Relaxed surfaces of HfNbMoN3 (R3)

Miller indices refer to the conventional cell with roughly a = 5.1 Å, c = 8.6 Å. A slab's termination, or an adsorbate's site, needn't be the most stable one. Unless it was free, the lattice is the bulk crystal's, which may come from another functional.

A (11-20) slab (5 Hf, 5 Mo, 15 N and 5 Nb atoms), relaxed in r2SCAN with the first 12 atoms held:
30
Lattice="4.1237 0 0 1.8915 6.1831 0 0 0 26.0975" pbc="T T F"
N 1.018 1.037 10.918
N 3.013 3.108 10.916
N 5.024 5.163 10.905
Hf 0 0 12.62
Nb 2.029 2.085 12.62
Mo 4.019 4.131 12.62
N 2.067 0.017 13.476
N 4.079 2.072 13.464
N 1.964 4.129 13.478
Mo 3.073 1.04 15.179
Hf 0.946 3.092 15.179
Nb 2.975 5.177 15.179
Hf 1.902 6.154 7.449
Nb 2.033 2.118 7.551
Mo 4.011 4.139 7.628
N 2.074 0.05 8.324
N 4.071 2.021 8.311
N 1.969 4.147 8.364
Mo 3.081 1.035 10.046
Hf 0.949 3.09 10.062
Nb 2.968 5.18 10.061
N 1.017 1.033 16.035
N 3.012 3.104 16.019
N 5.025 5.173 16.021
Mo 4.002 4.141 17.741
Hf 0.002 0.001 17.85
Nb 2.047 2.1 17.795
N 1.953 4.075 18.348
N 4.087 2.169 18.364
N 3.961 6.152 18.427

A (10-11) slab (8 Hf, 8 Mo, 24 N and 8 Nb atoms), relaxed in r2SCAN with the first 22 atoms held:
48
Lattice="5.1195 0 0 0 6.466 0 0 0 30.7731" pbc="T T F"
N 1.715 1.147 12.103
N 4.275 4.38 12.103
Hf 0 2.413 12.752
Hf 2.56 5.646 12.752
N 4.261 0.469 13.422
N 1.701 3.702 13.422
Nb 2.56 1.767 14.082
Nb 0 5 14.082
N 4.263 3.033 14.724
N 1.703 6.266 14.724
Mo 0 1.073 15.387
Mo 2.56 4.306 15.387
N 1.715 2.354 16.046
N 4.275 5.587 16.046
Hf 2.56 0.386 16.695
Hf 0 3.619 16.695
N 4.261 1.676 17.365
N 1.701 4.909 17.365
Nb 2.56 2.974 18.025
Nb 0 6.207 18.025
N 1.703 1.007 18.667
N 4.263 4.24 18.667
Mo 0.188 5.051 7.733
N 4.431 3.322 8.133
N 1.597 6.317 8.28
Hf 0.024 1.311 8.744
Hf 2.584 4.359 8.803
N 4.278 5.791 9.456
N 1.676 2.512 9.571
Nb 2.544 0.554 10.093
Nb 0.018 3.803 10.18
N 4.272 1.818 10.745
N 1.74 5.056 10.781
Mo 0.001 6.339 11.425
Mo 2.547 3.087 11.456
Mo 5.107 2.291 19.318
Mo 2.558 5.503 19.343
N 4.297 0.319 19.977
N 1.706 3.571 20.001
Hf 2.568 1.607 20.604
Hf 5.104 4.814 20.687
N 4.244 2.859 21.215
N 1.715 6.04 21.333
Nb 0.019 1.026 21.951
Nb 2.613 4.17 22.017
N 4.131 5.574 22.523
N 1.767 2.095 22.602
Mo 2.685 0.321 23.04

A (01-12) slab (5 Hf, 5 Mo, 15 N and 5 Nb atoms), relaxed in r2SCAN with the first 10 atoms held:
30
Lattice="4.1237 0 0 0 5.1195 0 0 0 29.4375" pbc="T T F"
Hf 1.286 2.56 12.646
N 3.343 3.416 12.663
Mo 2.337 0 13.686
N 0.268 0.859 13.683
Nb 3.381 2.56 14.731
N 1.331 3.405 14.718
Hf 0.34 0 15.738
N 2.397 0.856 15.754
Mo 1.391 2.56 16.777
N 3.446 3.418 16.775
N 1.875 0.833 7.556
Mo 0.152 5.068 7.63
Nb 1.172 2.567 8.523
N 3.25 3.436 8.625
Hf 2.215 0.004 9.567
N 0.131 0.847 9.589
Mo 3.288 2.566 10.58
N 1.217 3.399 10.587
Nb 0.206 0.001 11.646
N 2.269 0.843 11.64
Nb 2.441 0 17.815
N 0.397 0.845 17.804
Hf 3.506 2.569 18.834
N 1.449 3.411 18.843
N 2.541 0.853 19.915
Mo 0.491 5.11 19.86
N 3.581 3.461 20.826
Nb 1.385 2.571 20.933
Hf 2.719 0.004 21.881
N 0.689 0.812 21.875

A (21-31) slab (7 Hf, 7 Mo, 21 N and 7 Nb atoms), relaxed in r2SCAN with the first 16 atoms held:
42
Lattice="4.1237 0 0 -1.2864 9.6215 0 0 0 26.2353" pbc="T T F"
N 1.018 0.09 11.071
Nb 2.975 4.309 11.345
N 3.013 2.088 11.62
Mo 0.841 6.282 11.889
N 0.901 4.071 12.155
Hf 2.838 8.26 12.435
N 2.91 6.051 12.716
Nb 2.029 0.648 12.99
N 0.781 8.048 13.265
Mo -0.105 2.62 13.534
N -0.045 0.41 13.8
Hf 1.892 4.599 14.08
N 1.964 2.389 14.361
Nb -0.203 6.609 14.635
N -0.165 4.387 14.91
Mo 1.787 8.581 15.179
Hf 2.722 9.414 7.558
N 2.925 7.482 7.89
Nb 1.959 2.067 8.129
N 0.711 9.585 8.323
N -0.084 1.764 8.837
Mo -0.108 3.92 8.809
Hf 1.986 5.989 8.976
N 1.969 3.759 9.441
Nb -0.196 7.983 9.687
N -0.13 5.761 9.927
Mo 3.072 0.349 10.233
N 1.864 7.715 10.496
Hf 0.947 2.295 10.817
N 1.846 6.375 15.447
Hf 0.941 0.946 15.702
N -0.261 8.341 15.986
Nb 2.925 2.999 16.348
N 3.001 0.708 16.561
Mo 0.82 4.948 16.84
N 0.831 2.721 17.064
N 2.858 4.707 17.451
Hf 2.843 6.859 17.465
Nb 0.793 8.892 17.878
N 0.784 6.684 18.008
Mo 0.042 1.147 18.283
N 2.842 8.85 18.542
